Relaxed crystal structures

Ca5Au2Pb4 (Pbam), relaxed in r2SCAN:
{"group": "Pbam", "cell": {"a": 18.756, "b": 8.492, "c": 3.773}, "sites": [["Ca", "2a", 0, 0, 0], ["Ca", "4g", 0.2133, 0.2285, 0], ["Ca", "4g", 0.4183, 0.114, 0], ["Au", "4h", 0.3015, 0.0203, 0.5], ["Pb", "4h", 0.5661, 0.2091, 0.5], ["Pb", "4h", 0.8487, 0.0967, 0.5]]}

Ca5Ag2Sn4 (Pbam), relaxed in r2SCAN:
{"group": "Pbam", "cell": {"a": 19.216, "b": 8.549, "c": 3.623}, "sites": [["Ca", "2a", 0, 0, 0], ["Ca", "4g", 0.1926, 0.1323, 0], ["Ca", "4g", 0.4254, 0.104, 0], ["Ag", "4h", 0.3074, -0.0402, 0.5], ["Sn", "4h", 0.5648, 0.2182, 0.5], ["Sn", "4h", 0.8217, 0.1949, 0.5]]}

Ca5Au2Tl4 (Pbam), relaxed in r2SCAN:
{"group": "Pbam", "cell": {"a": 18.664, "b": 8.435, "c": 3.735}, "sites": [["Ca", "2a", 0, 0, 0], ["Ca", "4g", 0.2143, 0.2252, 0], ["Ca", "4g", 0.416, 0.1154, 0], ["Au", "4h", 0.3008, 0.0091, 0.5], ["Tl", "4h", 0.5642, 0.2069, 0.5], ["Tl", "4h", 0.8522, 0.0862, 0.5]]}

Mg5Ag4Ga2 (Pbam), relaxed in r2SCAN:
{"group": "Pbam", "cell": {"a": 17.132, "b": 7.359, "c": 3.181}, "sites": [["Mg", "2a", 0, 0, 0], ["Mg", "4g", 0.1995, 0.2146, 0], ["Mg", "4g", 0.4302, 0.1251, 0], ["Ga", "4h", 0.3046, 0.0298, 0.5], ["Ag", "4h", 0.566, 0.2111, 0.5], ["Ag", "4h", 0.8485, 0.0994, 0.5]]}
